Relaxed structures from a DFT study of gaseous Hf(O)H; name: hydridooxohafnium

They can include metastable forms and fragments. An ion may have rearranged or come apart. Learned potentials proposed many of the starting structures.

The neutral form of Hf(O)H (1 H, 1 Hf and 1 O atoms, doublet), relaxed in ωB97X-D3(BJ):
3
pbc="F F F"
Hf 0.253 0.611 0.278
O -1.34 -0.005 0.583
H 1.087 -0.606 -0.861

The cation of Hf(O)H (1 H, 1 Hf and 1 O atoms, charge +1, triplet), relaxed in ωB97X-D3(BJ):
3
pbc="F F F"
Hf 0.475 1.336 0.604
O -0.09 -0.251 -0.114
H -0.385 -1.085 -0.49

The anion of Hf(O)H (1 H, 1 Hf and 1 O atoms, charge -1, singlet), relaxed in ωB97X-D3(BJ):
3
pbc="F F F"
Hf 0.23 0.614 0.291
O -1.387 -0.023 0.618
H 1.158 -0.59 -0.909
